Relaxed structures from a DFT study of the etch step (*O)2SiF2 + HCl(g) → (*O)SiClF2 + *OH (HCl breaking the Si-O back bond; once the site has reacted with 1 HF) on α-cristobalite SiO2(101) with 4.9 F per nm²

They can include metastable forms, forms that only their symmetry keeps from distorting, and reference structures, such as a clean host or a free molecule. Many lattices were held, and may come from another functional. Learned potentials proposed many of the starting structures, and made any amorphous part.

A slab (1 Cl, 9 F, 10 H, 56 O and 32 Si atoms), relaxed in r2SCAN+rVV10 with the first 40 atoms held:
108
Lattice="12.8567 0 0 -2.0524 12.6918 0 0 0 22.5" pbc="T T F"
H 7.08 2.814 6
H 3.353 5.987 6
H -0.375 9.16 6
H 8.755 12.333 6
H 1.73 0.184 6.474
H 10.859 3.357 6.474
H 7.132 6.53 6.474
H 3.405 9.703 6.474
O 5.86 1.102 7.332
O 2.133 4.275 7.332
O 11.262 7.448 7.332
O 7.535 10.621 7.332
Si 6.589 2.542 7.355
Si 2.862 5.715 7.355
Si -0.866 8.888 7.355
Si 8.264 12.061 7.355
Si 2.254 0.295 7.843
O 9.267 0.518 7.774
Si 11.383 3.467 7.843
O 5.539 3.691 7.774
Si 7.656 6.64 7.843
O 1.812 6.864 7.774
Si 3.929 9.813 7.843
O 10.941 10.037 7.774
O 0 2.816 7.898
O 9.129 5.989 7.898
O 5.402 9.162 7.898
O 1.675 12.335 7.898
Si 5.232 0.017 8.345
O 2.383 1.84 8.29
Si 1.505 3.19 8.345
O 11.512 5.013 8.29
Si 10.634 6.363 8.345
O 7.785 8.186 8.29
Si 6.907 9.536 8.345
O 4.058 11.358 8.29
O 7.806 2.577 8.414
O 4.078 5.75 8.414
O 0.351 8.923 8.414
O 9.481 12.096 8.414
Si 9.104 1.718 8.845
Si 5.378 4.892 8.846
Si 1.65 8.066 8.844
Si 10.779 11.239 8.844
O 10.408 2.675 8.866
O 6.682 5.845 8.868
O 2.955 9.021 8.871
O -0.771 12.193 8.867
O 5.265 0.64 9.838
O 1.524 3.815 9.836
O 10.655 6.992 9.834
O 6.94 10.151 9.837
O 8.894 1.122 10.325
O 5.171 4.296 10.331
O 1.45 7.477 10.332
O 10.587 10.643 10.329
Si 4.684 0.407 11.321
O 0.167 2.135 11.318
Si 0.936 3.555 11.317
O 9.29 5.33 11.32
Si 10.067 6.749 11.318
O 5.718 8.302 11.266
Si 6.326 9.811 11.292
O 1.983 11.619 11.382
O 3.54 1.509 11.638
O 5.123 10.845 11.632
O -0.086 4.742 11.705
O 9.039 7.931 11.7
Si 9.49 1.302 11.814
Si 5.76 4.383 11.836
Si 2.05 7.626 11.826
H 4.273 10.437 11.835
Si -1.688 10.82 11.827
O 10.942 0.608 11.913
O 7.239 3.737 11.899
O 3.516 6.956 11.906
O -0.205 10.17 11.917
O 9.676 2.87 12.18
O 2.217 9.189 12.234
O -1.545 12.378 12.227
Si 12.447 1.006 12.317
Si 8.742 4.174 12.298
O 5.885 5.914 12.33
Si 5.044 7.277 12.31
Si 1.304 10.518 12.343
O 5.834 0.592 12.422
O 2.14 3.579 12.395
O 11.278 6.771 12.388
O 7.518 9.949 12.375
O 8.478 0.586 12.831
Si 3.427 2.68 12.751
O 4.762 3.573 12.801
Si -0.262 5.932 12.783
O 1.036 6.886 12.831
Si 8.849 9.127 12.776
O 10.162 10.057 12.821
Si 7.024 0.52 13.486
F 5.081 7.941 13.738
F 12.505 1.574 13.782
F 8.778 4.715 13.774
F 1.347 11.051 13.821
F 3.231 2.035 14.168
F -0.455 5.328 14.216
F 8.643 8.503 14.2
F 4.869 11.895 14.342
F 6.854 1.733 14.469
H 7.119 11.305 14.956
Cl 8.273 11.781 15.246

A slab (1 Cl, 9 F, 10 H, 56 O and 32 Si atoms), relaxed in r2SCAN+rVV10 with the first 40 atoms held:
108
Lattice="12.8567 0 0 -2.0524 12.6918 0 0 0 22.5" pbc="T T F"
H 7.08 2.814 6
H 3.353 5.987 6
H -0.375 9.16 6
H 8.755 12.333 6
H 1.73 0.184 6.474
H 10.859 3.357 6.474
H 7.132 6.53 6.474
H 3.405 9.703 6.474
O 5.86 1.102 7.332
O 2.133 4.275 7.332
O 11.262 7.448 7.332
O 7.535 10.621 7.332
Si 6.589 2.542 7.355
Si 2.862 5.715 7.355
Si -0.866 8.888 7.355
Si 8.264 12.061 7.355
Si 2.254 0.295 7.843
O 9.267 0.518 7.774
Si 11.383 3.467 7.843
O 5.539 3.691 7.774
Si 7.656 6.64 7.843
O 1.812 6.864 7.774
Si 3.929 9.813 7.843
O 10.941 10.037 7.774
O 0 2.816 7.898
O 9.129 5.989 7.898
O 5.402 9.162 7.898
O 1.675 12.335 7.898
Si 5.232 0.017 8.345
O 2.383 1.84 8.29
Si 1.505 3.19 8.345
O 11.512 5.013 8.29
Si 10.634 6.363 8.345
O 7.785 8.186 8.29
Si 6.907 9.536 8.345
O 4.058 11.358 8.29
O 7.806 2.577 8.414
O 4.078 5.75 8.414
O 0.351 8.923 8.414
O 9.481 12.096 8.414
Si 9.101 1.716 8.847
Si 1.651 8.065 8.844
Si 10.779 11.239 8.844
O 10.406 2.675 8.867
Si 5.376 4.89 8.853
O 6.683 5.841 8.868
O 2.954 9.02 8.867
O -0.774 12.197 8.868
O 1.507 3.895 9.79
O 10.649 6.978 9.842
O 6.959 10.161 9.828
O 5.26 0.634 9.853
O 8.892 1.116 10.326
O 1.459 7.473 10.333
O 10.605 10.635 10.331
O 5.178 4.304 10.35
O 5.9 8.218 11.236
Si 4.691 0.387 11.342
Si 1.08 3.642 11.316
Si 6.385 9.766 11.278
O 0.528 2.136 11.43
O 9.476 5.237 11.413
Si 10.148 6.704 11.353
O 1.926 11.631 11.362
O 11.193 0.703 11.538
O 5.156 10.748 11.601
Si 9.662 1.197 11.745
O 3.588 1.516 11.723
O 7.327 3.761 11.797
Si 5.836 4.362 11.832
O -0.037 4.705 11.779
O 3.598 6.989 11.817
Si 2.116 7.624 11.804
O 9.083 7.85 11.772
Si -1.635 10.782 11.818
O -0.176 10.093 11.907
Si 12.608 0.995 12.243
O 2.398 3.838 12.224
O 2.246 9.174 12.239
O -1.438 12.329 12.238
O 9.679 2.729 12.263
Si 8.815 4.08 12.325
Si 5.115 7.266 12.273
Si 1.33 10.49 12.324
O 5.882 0.481 12.447
O 5.907 5.877 12.381
O 11.4 6.816 12.37
O 7.587 9.947 12.37
H 4.924 10.893 12.528
Si 3.49 2.774 12.738
O 8.957 0.239 12.835
O 4.935 3.477 12.843
Si -0.176 5.944 12.811
O 1.159 6.84 12.837
Si 8.902 9.089 12.791
O 10.196 10.045 12.823
H 7.215 12.018 12.881
F 12.399 1.47 13.728
F 5.121 7.982 13.68
F 8.776 4.603 13.808
F 1.369 11.036 13.803
Si 6.284 0.585 13.997
F 3.001 2.296 14.148
F 7.271 1.775 14.249
F 8.676 8.545 14.245
F -0.408 5.393 14.26
Cl 4.926 11.508 14.706
F 5.012 0.886 14.865

A slab (1 Cl, 9 F, 10 H, 56 O and 32 Si atoms), relaxed in r2SCAN+rVV10 with the first 40 atoms held:
108
Lattice="12.8567 0 0 -2.0524 12.6918 0 0 0 22.5" pbc="T T F"
H 7.08 2.814 6
H 3.353 5.987 6
H -0.375 9.16 6
H 8.755 12.333 6
H 1.73 0.184 6.474
H 10.859 3.357 6.474
H 7.132 6.53 6.474
H 3.405 9.703 6.474
O 5.86 1.102 7.332
O 2.133 4.275 7.332
O 11.262 7.448 7.332
O 7.535 10.621 7.332
Si 6.589 2.542 7.355
Si 2.862 5.715 7.355
Si -0.866 8.888 7.355
Si 8.264 12.061 7.355
Si 2.254 0.295 7.843
O 9.267 0.518 7.774
Si 11.383 3.467 7.843
O 5.539 3.691 7.774
Si 7.656 6.64 7.843
O 1.812 6.864 7.774
Si 3.929 9.813 7.843
O 10.941 10.037 7.774
O 0 2.816 7.898
O 9.129 5.989 7.898
O 5.402 9.162 7.898
O 1.675 12.335 7.898
Si 5.232 0.017 8.345
O 2.383 1.84 8.29
Si 1.505 3.19 8.345
O 11.512 5.013 8.29
Si 10.634 6.363 8.345
O 7.785 8.186 8.29
Si 6.907 9.536 8.345
O 4.058 11.358 8.29
O 7.806 2.577 8.414
O 4.078 5.75 8.414
O 0.351 8.923 8.414
O 9.481 12.096 8.414
Si 9.103 1.718 8.846
Si 5.378 4.892 8.847
Si 1.65 8.067 8.843
Si 10.78 11.239 8.845
O 10.408 2.673 8.867
O 6.683 5.844 8.867
O 2.956 9.018 8.868
O -0.771 12.192 8.867
O 5.267 0.647 9.833
O 1.529 3.814 9.836
O 10.667 6.99 9.834
O 6.926 10.165 9.836
O 8.897 1.124 10.331
O 5.174 4.302 10.335
O 1.442 7.48 10.331
O 10.584 10.648 10.332
O 5.829 8.24 11.25
Si 4.695 0.382 11.313
O 0.189 2.087 11.278
Si 0.942 3.518 11.311
O 9.32 5.3 11.306
Si 10.097 6.719 11.319
Si 6.375 9.772 11.3
O 2.015 11.589 11.366
O 3.537 1.462 11.653
O -0.099 4.68 11.719
O 9.059 7.884 11.718
O 5.154 10.768 11.675
Si 9.5 1.297 11.817
Si 5.759 4.365 11.842
O 3.547 6.965 11.843
Si 2.064 7.604 11.817
Si -1.668 10.802 11.826
O 10.949 0.6 11.921
O 7.245 3.73 11.895
O -0.181 10.17 11.886
O 9.676 2.858 12.203
Si 12.462 0.992 12.312
Si 8.747 4.167 12.297
Si 5.067 7.266 12.283
O 2.198 9.148 12.282
Si 1.327 10.501 12.333
O -1.547 12.354 12.256
O 5.865 0.603 12.393
O 2.144 3.541 12.392
O 5.872 5.884 12.376
O 11.313 6.742 12.381
O 7.575 9.921 12.383
H 4.699 10.555 12.5
O 8.501 0.565 12.848
Si 3.429 2.643 12.755
O 4.769 3.53 12.792
Si -0.238 5.886 12.784
O 1.084 6.805 12.813
Si 8.895 9.08 12.792
O 10.211 10.003 12.821
Si 7.03 0.515 13.476
F 5.067 7.986 13.688
F 12.536 1.616 13.753
F 8.776 4.729 13.764
F 1.357 11.068 13.801
F 3.24 2.014 14.179
F -0.441 5.306 14.226
F 8.688 8.473 14.222
H 7.642 11.659 14.181
F 4.843 11.849 14.268
F 6.863 1.692 14.497
Cl 8.475 11.845 15.137

A slab (1 Cl, 9 F, 10 H, 56 O and 32 Si atoms), relaxed in r2SCAN+rVV10 with the first 40 atoms held:
108
Lattice="12.8567 0 0 -2.0524 12.6918 0 0 0 22.5" pbc="T T F"
H 7.08 2.814 6
H 3.353 5.987 6
H -0.375 9.16 6
H 8.755 12.333 6
H 1.73 0.184 6.474
H 10.859 3.357 6.474
H 7.132 6.53 6.474
H 3.405 9.703 6.474
O 5.86 1.102 7.332
O 2.133 4.275 7.332
O 11.262 7.448 7.332
O 7.535 10.621 7.332
Si 6.589 2.542 7.355
Si 2.862 5.715 7.355
Si -0.866 8.888 7.355
Si 8.264 12.061 7.355
Si 2.254 0.295 7.843
O 9.267 0.518 7.774
Si 11.383 3.467 7.843
O 5.539 3.691 7.774
Si 7.656 6.64 7.843
O 1.812 6.864 7.774
Si 3.929 9.813 7.843
O 10.941 10.037 7.774
O 0 2.816 7.898
O 9.129 5.989 7.898
O 5.402 9.162 7.898
O 1.675 12.335 7.898
Si 5.232 0.017 8.345
O 2.383 1.84 8.29
Si 1.505 3.19 8.345
O 11.512 5.013 8.29
Si 10.634 6.363 8.345
O 7.785 8.186 8.29
Si 6.907 9.536 8.345
O 4.058 11.358 8.29
O 7.806 2.577 8.414
O 4.078 5.75 8.414
O 0.351 8.923 8.414
O 9.481 12.096 8.414
Si 9.103 1.718 8.846
Si 5.378 4.892 8.847
Si 1.65 8.067 8.844
Si 10.78 11.239 8.845
O 10.407 2.674 8.866
O 6.683 5.844 8.867
O 2.956 9.018 8.868
O -0.771 12.192 8.867
O 5.267 0.642 9.836
O 1.527 3.814 9.836
O 10.665 6.99 9.834
O 6.931 10.163 9.837
O 8.897 1.123 10.329
O 5.175 4.302 10.335
O 1.442 7.481 10.332
O 10.584 10.646 10.331
Si 4.686 0.391 11.314
O 0.174 2.107 11.29
Si 0.936 3.532 11.312
O 9.306 5.318 11.316
Si 10.091 6.732 11.319
O 5.81 8.252 11.25
Si 6.364 9.781 11.297
O 1.992 11.604 11.375
O 3.535 1.484 11.637
O -0.099 4.703 11.711
O 9.059 7.906 11.709
O 5.144 10.787 11.652
Si 9.495 1.305 11.816
Si 5.758 4.371 11.842
Si 2.06 7.614 11.82
Si -1.675 10.813 11.825
O 10.943 0.604 11.924
O 7.243 3.733 11.899
O 3.54 6.968 11.855
O -0.193 10.17 11.899
O 9.681 2.87 12.186
O -1.546 12.367 12.241
Si 12.455 1 12.315
Si 8.745 4.172 12.298
Si 5.062 7.271 12.286
O 2.196 9.161 12.273
Si 1.316 10.507 12.339
O 5.846 0.605 12.405
O 2.138 3.555 12.393
O 5.873 5.892 12.368
O 11.305 6.756 12.385
O 7.554 9.925 12.393
H 4.66 10.568 12.457
Si 3.425 2.655 12.749
O 8.482 0.596 12.844
O 4.763 3.543 12.795
Si -0.244 5.901 12.783
O 1.074 6.825 12.819
Si 8.886 9.095 12.788
O 10.191 10.033 12.824
Si 7.02 0.52 13.48
F 5.07 7.985 13.694
F 12.531 1.605 13.764
F 8.776 4.72 13.771
F 1.35 11.063 13.812
F 3.233 2.014 14.167
F -0.447 5.311 14.221
F 8.684 8.487 14.219
F 4.851 11.844 14.26
H 7.532 11.405 14.372
F 6.839 1.684 14.514
Cl 8.399 11.895 15.177

A slab (1 Cl, 9 F, 10 H, 56 O and 32 Si atoms), relaxed in r2SCAN+rVV10 with the first 40 atoms held:
108
Lattice="12.8567 0 0 -2.0524 12.6918 0 0 0 22.5" pbc="T T F"
H 7.08 2.814 6
H 3.353 5.987 6
H -0.375 9.16 6
H 8.755 12.333 6
H 1.73 0.184 6.474
H 10.859 3.357 6.474
H 7.132 6.53 6.474
H 3.405 9.703 6.474
O 5.86 1.102 7.332
O 2.133 4.275 7.332
O 11.262 7.448 7.332
O 7.535 10.621 7.332
Si 6.589 2.542 7.355
Si 2.862 5.715 7.355
Si -0.866 8.888 7.355
Si 8.264 12.061 7.355
Si 2.254 0.295 7.843
O 9.267 0.518 7.774
Si 11.383 3.467 7.843
O 5.539 3.691 7.774
Si 7.656 6.64 7.843
O 1.812 6.864 7.774
Si 3.929 9.813 7.843
O 10.941 10.037 7.774
O 0 2.816 7.898
O 9.129 5.989 7.898
O 5.402 9.162 7.898
O 1.675 12.335 7.898
Si 5.232 0.017 8.345
O 2.383 1.84 8.29
Si 1.505 3.19 8.345
O 11.512 5.013 8.29
Si 10.634 6.363 8.345
O 7.785 8.186 8.29
Si 6.907 9.536 8.345
O 4.058 11.358 8.29
O 7.806 2.577 8.414
O 4.078 5.75 8.414
O 0.351 8.923 8.414
O 9.481 12.096 8.414
Si 9.103 1.718 8.845
Si 5.378 4.892 8.847
Si 1.65 8.067 8.844
Si 10.78 11.239 8.845
O 10.408 2.674 8.866
O 6.683 5.844 8.867
O 2.955 9.018 8.868
O -0.772 12.193 8.867
O 5.269 0.641 9.837
O 1.527 3.811 9.837
O 10.663 6.994 9.833
O 6.927 10.167 9.834
O 8.893 1.123 10.326
O 5.176 4.301 10.335
O 1.442 7.48 10.332
O 10.585 10.646 10.332
O 5.801 8.249 11.234
Si 4.682 0.382 11.312
O 0.175 2.112 11.304
Si 0.941 3.535 11.315
O 9.302 5.326 11.312
Si 10.09 6.739 11.32
Si 6.355 9.779 11.29
O 1.972 11.602 11.355
O 3.539 1.482 11.639
O 5.132 10.782 11.643
O -0.092 4.708 11.711
O 9.063 7.914 11.718
Si 9.494 1.309 11.812
Si 5.761 4.371 11.842
Si 2.058 7.615 11.82
Si -1.682 10.814 11.829
O 10.939 0.603 11.916
O 7.246 3.734 11.901
O 3.537 6.967 11.862
O -0.203 10.165 11.913
O 9.69 2.876 12.172
O -1.547 12.37 12.239
Si 12.448 0.998 12.315
Si 8.75 4.176 12.293
Si 5.062 7.273 12.279
O 2.194 9.163 12.27
Si 1.311 10.508 12.333
O 5.834 0.571 12.416
O 2.145 3.558 12.393
O 5.872 5.893 12.367
O 11.304 6.756 12.385
O 7.538 9.918 12.387
H 4.667 10.575 12.462
Si 3.43 2.655 12.749
O 8.474 0.621 12.843
O 4.771 3.539 12.796
Si -0.244 5.905 12.784
O 1.071 6.833 12.823
Si 8.873 9.107 12.792
O 10.177 10.047 12.83
Si 7.019 0.511 13.481
F 5.079 7.992 13.686
F 12.505 1.584 13.774
F 8.788 4.718 13.768
F 1.362 11.074 13.801
F 3.235 2.016 14.168
F -0.445 5.311 14.221
F 8.67 8.498 14.224
F 4.885 11.827 14.26
F 6.813 1.657 14.53
H 7.196 11.268 14.959
Cl 8.305 11.837 15.252

A slab (1 Cl, 9 F, 10 H, 56 O and 32 Si atoms), relaxed in r2SCAN+rVV10 with the first 40 atoms held:
108
Lattice="12.8567 0 0 -2.0524 12.6918 0 0 0 22.5" pbc="T T F"
H 7.08 2.814 6
H 3.353 5.987 6
H -0.375 9.16 6
H 8.755 12.333 6
H 1.73 0.184 6.474
H 10.859 3.357 6.474
H 7.132 6.53 6.474
H 3.405 9.703 6.474
O 5.86 1.102 7.332
O 2.133 4.275 7.332
O 11.262 7.448 7.332
O 7.535 10.621 7.332
Si 6.589 2.542 7.355
Si 2.862 5.715 7.355
Si -0.866 8.888 7.355
Si 8.264 12.061 7.355
Si 2.254 0.295 7.843
O 9.267 0.518 7.774
Si 11.383 3.467 7.843
O 5.539 3.691 7.774
Si 7.656 6.64 7.843
O 1.812 6.864 7.774
Si 3.929 9.813 7.843
O 10.941 10.037 7.774
O 0 2.816 7.898
O 9.129 5.989 7.898
O 5.402 9.162 7.898
O 1.675 12.335 7.898
Si 5.232 0.017 8.345
O 2.383 1.84 8.29
Si 1.505 3.19 8.345
O 11.512 5.013 8.29
Si 10.634 6.363 8.345
O 7.785 8.186 8.29
Si 6.907 9.536 8.345
O 4.058 11.358 8.29
O 7.806 2.577 8.414
O 4.078 5.75 8.414
O 0.351 8.923 8.414
O 9.481 12.096 8.414
Si 9.1 1.716 8.845
Si 5.377 4.891 8.848
Si 1.651 8.066 8.844
Si 10.78 11.238 8.845
O 10.407 2.67 8.869
O 6.682 5.845 8.867
O 2.956 9.019 8.867
O -0.775 12.195 8.867
O 5.253 0.655 9.827
O 1.551 3.844 9.822
O 10.667 7 9.831
O 6.932 10.181 9.827
O 8.889 1.119 10.336
O 5.185 4.296 10.337
O 1.456 7.471 10.331
O 10.589 10.641 10.332
Si 4.705 0.38 11.324
O 0.345 2.117 11.339
Si 1.039 3.573 11.326
O 9.396 5.306 11.349
Si 10.138 6.741 11.333
O 5.815 8.293 11.252
Si 6.383 9.812 11.296
O 1.933 11.618 11.313
O 11.079 0.628 11.75
O 3.588 1.485 11.725
O -0.032 4.704 11.745
O 5.195 10.851 11.662
Si 9.608 1.284 11.768
O 7.307 3.755 11.843
Si 5.818 4.381 11.825
O 3.577 6.967 11.836
Si 2.101 7.622 11.806
O 9.096 7.897 11.752
Si -1.64 10.788 11.816
O -0.178 10.105 11.878
H 6.769 0.238 12.151
O 9.732 2.837 12.189
O 2.242 9.174 12.231
O -1.457 12.342 12.226
Si 12.561 0.983 12.275
Si 8.801 4.149 12.293
O 5.932 5.914 12.324
Si 5.094 7.28 12.274
Si 1.33 10.501 12.296
O 5.886 0.533 12.41
O 2.269 3.645 12.367
O 11.375 6.783 12.369
O 7.588 9.943 12.371
H 4.85 10.79 12.562
Si 3.511 2.7 12.785
O 4.868 3.56 12.826
Si -0.187 5.924 12.793
O 1.133 6.844 12.833
Si 8.906 9.115 12.798
O 10.21 10.056 12.836
O 8.71 0.482 12.854
F 5.102 7.957 13.7
F 12.491 1.519 13.754
F 8.811 4.657 13.782
F 1.353 11.052 13.771
F 3.253 2.138 14.227
F -0.413 5.353 14.236
F 8.687 8.541 14.242
F 5.649 11.44 14.448
Si 6.724 12.59 14.351
F 8.137 11.953 14.613
Cl 8.396 1.309 15.709

A slab (1 Cl, 9 F, 10 H, 56 O and 32 Si atoms), relaxed in r2SCAN+rVV10 with the first 40 atoms held:
108
Lattice="12.8567 0 0 -2.0524 12.6918 0 0 0 22.5" pbc="T T F"
H 7.08 2.814 6
H 3.353 5.987 6
H -0.375 9.16 6
H 8.755 12.333 6
H 1.73 0.184 6.474
H 10.859 3.357 6.474
H 7.132 6.53 6.474
H 3.405 9.703 6.474
O 5.86 1.102 7.332
O 2.133 4.275 7.332
O 11.262 7.448 7.332
O 7.535 10.621 7.332
Si 6.589 2.542 7.355
Si 2.862 5.715 7.355
Si -0.866 8.888 7.355
Si 8.264 12.061 7.355
Si 2.254 0.295 7.843
O 9.267 0.518 7.774
Si 11.383 3.467 7.843
O 5.539 3.691 7.774
Si 7.656 6.64 7.843
O 1.812 6.864 7.774
Si 3.929 9.813 7.843
O 10.941 10.037 7.774
O 0 2.816 7.898
O 9.129 5.989 7.898
O 5.402 9.162 7.898
O 1.675 12.335 7.898
Si 5.232 0.017 8.345
O 2.383 1.84 8.29
Si 1.505 3.19 8.345
O 11.512 5.013 8.29
Si 10.634 6.363 8.345
O 7.785 8.186 8.29
Si 6.907 9.536 8.345
O 4.058 11.358 8.29
O 7.806 2.577 8.414
O 4.078 5.75 8.414
O 0.351 8.923 8.414
O 9.481 12.096 8.414
Si 9.098 1.716 8.845
Si 5.377 4.892 8.846
Si 1.65 8.065 8.845
Si 10.779 11.238 8.846
O 10.407 2.666 8.872
O 6.681 5.847 8.865
O 2.955 9.02 8.865
O -0.776 12.195 8.864
O 5.28 0.622 9.845
O 1.539 3.86 9.815
O 10.656 7.024 9.822
O 6.992 10.148 9.829
O 8.865 1.1 10.334
O 5.181 4.3 10.332
O 1.452 7.473 10.332
O 10.578 10.655 10.335
H 5.478 11.957 10.952
Si 4.633 0.429 11.325
Si 1.002 3.648 11.32
O 9.282 5.416 11.327
Si 10.073 6.825 11.313
Si 6.331 9.962 11.291
O 1.766 11.716 11.291
O 0.295 2.199 11.361
O 5.56 8.55 11.382
O 5.26 11.171 11.474
O 3.623 1.663 11.615
O 11.046 0.693 11.749
O -0.057 4.807 11.695
O 9.059 8.024 11.691
Si 9.579 1.358 11.769
Si 5.786 4.491 11.821
Si 2.038 7.685 11.826
Si -1.691 10.844 11.831
O 7.257 3.833 11.909
O 3.497 7.005 11.946
O -0.249 10.132 11.95
O 9.709 2.935 12.077
O 5.922 6.06 12.19
O 2.194 9.254 12.174
O -1.487 12.407 12.195
Si 12.526 1.044 12.279
Si 8.769 4.229 12.279
Si 5.011 7.378 12.341
Si 1.266 10.565 12.299
O 2.22 3.73 12.373
O 11.281 6.83 12.382
O 7.507 10.031 12.397
O 5.732 0.496 12.499
H 4.265 12.424 12.604
Si 3.493 2.81 12.747
O 4.807 3.734 12.848
Si -0.257 5.992 12.778
O 1.024 6.962 12.847
Si 8.838 9.199 12.784
O 8.695 0.625 12.896
O 10.122 10.165 12.85
F 12.454 1.549 13.768
F 8.87 4.698 13.777
F 5.085 7.88 13.829
F 1.347 11.105 13.774
F 3.248 2.156 14.151
F -0.469 5.369 14.202
F 8.63 8.563 14.202
Si 8.728 0.019 14.383
F 5.541 11.629 14.471
F 8.057 12.002 14.635
Cl 8.436 1.443 15.753

A slab (1 Cl, 9 F, 10 H, 56 O and 32 Si atoms), relaxed in r2SCAN+rVV10 with the first 40 atoms held:
108
Lattice="12.8567 0 0 -2.0524 12.6918 0 0 0 22.5" pbc="T T F"
H 7.08 2.814 6
H 3.353 5.987 6
H -0.375 9.16 6
H 8.755 12.333 6
H 1.73 0.184 6.474
H 10.859 3.357 6.474
H 7.132 6.53 6.474
H 3.405 9.703 6.474
O 5.86 1.102 7.332
O 2.133 4.275 7.332
O 11.262 7.448 7.332
O 7.535 10.621 7.332
Si 6.589 2.542 7.355
Si 2.862 5.715 7.355
Si -0.866 8.888 7.355
Si 8.264 12.061 7.355
Si 2.254 0.295 7.843
O 9.267 0.518 7.774
Si 11.383 3.467 7.843
O 5.539 3.691 7.774
Si 7.656 6.64 7.843
O 1.812 6.864 7.774
Si 3.929 9.813 7.843
O 10.941 10.037 7.774
O 0 2.816 7.898
O 9.129 5.989 7.898
O 5.402 9.162 7.898
O 1.675 12.335 7.898
Si 5.232 0.017 8.345
O 2.383 1.84 8.29
Si 1.505 3.19 8.345
O 11.512 5.013 8.29
Si 10.634 6.363 8.345
O 7.785 8.186 8.29
Si 6.907 9.536 8.345
O 4.058 11.358 8.29
O 7.806 2.577 8.414
O 4.078 5.75 8.414
O 0.351 8.923 8.414
O 9.481 12.096 8.414
Si 9.099 1.716 8.845
Si 5.378 4.893 8.845
Si 1.651 8.065 8.843
Si 10.78 11.238 8.846
O 10.407 2.669 8.87
O 6.684 5.844 8.867
O 2.954 9.019 8.867
O -0.775 12.196 8.866
O 5.265 0.644 9.838
O 1.543 3.848 9.822
O 10.659 7 9.832
O 6.949 10.165 9.829
O 8.879 1.115 10.331
O 5.176 4.294 10.33
O 1.446 7.462 10.325
O 10.596 10.644 10.335
O 1.782 11.644 11.237
Si 4.602 0.377 11.282
O 0.297 2.145 11.329
Si 0.996 3.598 11.316
O 9.347 5.325 11.338
Si 10.096 6.759 11.325
O 5.721 8.345 11.257
Si 6.319 9.854 11.289
O 3.532 1.553 11.61
O 5.085 10.815 11.646
O -0.069 4.741 11.715
O 9.063 7.932 11.722
O 11.044 0.646 11.768
Si 9.57 1.295 11.774
Si 5.788 4.408 11.823
Si 2.061 7.638 11.811
Si -1.687 10.811 11.838
H 5.166 11.757 11.842
O 7.271 3.772 11.879
O 3.529 6.976 11.888
O -0.241 10.106 11.98
O 9.691 2.851 12.191
O 2.192 9.198 12.2
O -1.488 12.369 12.225
Si 12.527 1.01 12.275
Si 8.771 4.172 12.301
O 5.897 5.945 12.297
Si 5.052 7.313 12.292
Si 1.287 10.519 12.279
O 5.795 0.43 12.381
O 2.21 3.667 12.382
O 11.315 6.793 12.384
O 7.522 9.964 12.372
Si 3.466 2.719 12.729
O 8.674 0.478 12.85
O 4.82 3.58 12.808
Si -0.234 5.943 12.785
O 1.071 6.88 12.833
Si 8.841 9.137 12.779
O 10.128 10.105 12.839
H 5.635 0.087 13.268
F 5.099 7.936 13.738
F 1.433 11.139 13.725
F 12.479 1.553 13.753
F 8.811 4.695 13.783
F 3.25 2.06 14.14
F -0.443 5.341 14.218
F 8.642 8.537 14.217
Si 8.517 0.302 14.438
F 5.114 12.223 14.694
F 8.385 1.717 15.105
Cl 7.991 11.99 15.251

A slab (1 Cl, 9 F, 10 H, 56 O and 32 Si atoms), relaxed in r2SCAN+rVV10 with the first 40 atoms held:
108
Lattice="12.8567 0 0 -2.0524 12.6918 0 0 0 22.5" pbc="T T F"
H 7.08 2.814 6
H 3.353 5.987 6
H -0.375 9.16 6
H 8.755 12.333 6
H 1.73 0.184 6.474
H 10.859 3.357 6.474
H 7.132 6.53 6.474
H 3.405 9.703 6.474
O 5.86 1.102 7.332
O 2.133 4.275 7.332
O 11.262 7.448 7.332
O 7.535 10.621 7.332
Si 6.589 2.542 7.355
Si 2.862 5.715 7.355
Si -0.866 8.888 7.355
Si 8.264 12.061 7.355
Si 2.254 0.294 7.843
O 9.266 0.518 7.774
Si 11.383 3.467 7.843
O 5.539 3.691 7.774
Si 7.656 6.64 7.843
O 1.812 6.864 7.774
Si 3.929 9.813 7.843
O 10.942 10.037 7.774
O 0 2.816 7.898
O 9.129 5.989 7.898
O 5.402 9.162 7.898
O 1.675 12.335 7.898
Si 5.232 0.017 8.345
O 2.383 1.84 8.29
Si 1.505 3.19 8.345
O 11.512 5.013 8.29
Si 10.634 6.363 8.345
O 7.785 8.186 8.29
Si 6.907 9.536 8.345
O 4.058 11.358 8.29
O 7.806 2.577 8.414
O 4.078 5.75 8.414
O 0.351 8.923 8.414
O 9.48 12.096 8.414
Si 9.1 1.716 8.845
Si 5.378 4.893 8.845
Si 1.651 8.066 8.843
Si 10.78 11.238 8.846
O 10.408 2.669 8.871
O 6.683 5.844 8.868
O 2.954 9.019 8.868
O -0.775 12.197 8.867
O 5.266 0.645 9.837
O 1.544 3.849 9.822
O 10.659 7.001 9.832
O 6.95 10.167 9.829
O 8.879 1.114 10.332
O 5.177 4.293 10.33
O 1.447 7.464 10.326
O 10.595 10.644 10.335
O 1.784 11.645 11.24
Si 4.605 0.378 11.282
O 0.302 2.145 11.333
Si 1 3.599 11.317
O 9.352 5.325 11.341
Si 10.1 6.759 11.326
O 5.727 8.345 11.26
Si 6.322 9.855 11.29
O 3.535 1.552 11.613
O 5.088 10.814 11.649
O -0.066 4.741 11.717
O 9.065 7.93 11.726
O 11.048 0.645 11.765
Si 9.573 1.294 11.773
Si 5.791 4.407 11.822
Si 2.064 7.639 11.811
Si -1.685 10.809 11.837
H 5.167 11.758 11.84
O 7.274 3.773 11.876
O 3.533 6.978 11.884
O -0.238 10.105 11.976
O 9.693 2.85 12.192
O 2.194 9.199 12.201
O -1.486 12.367 12.225
Si 12.53 1.009 12.275
Si 8.774 4.171 12.301
O 5.9 5.944 12.297
Si 5.055 7.312 12.293
Si 1.288 10.519 12.28
O 5.8 0.432 12.38
O 2.216 3.67 12.38
O 11.321 6.796 12.382
O 7.526 9.966 12.371
Si 3.47 2.721 12.73
O 8.68 0.476 12.849
O 4.825 3.578 12.81
Si -0.23 5.944 12.786
O 1.077 6.879 12.834
Si 8.843 9.137 12.781
O 10.131 10.103 12.841
H 5.644 0.085 13.267
F 5.1 7.933 13.739
F 1.43 11.138 13.727
F 12.479 1.547 13.754
F 8.811 4.692 13.784
F 3.252 2.063 14.142
F -0.442 5.345 14.22
F 8.64 8.541 14.22
Si 8.519 0.309 14.438
F 5.113 12.234 14.696
F 8.385 1.728 15.097
Cl 7.988 12 15.262
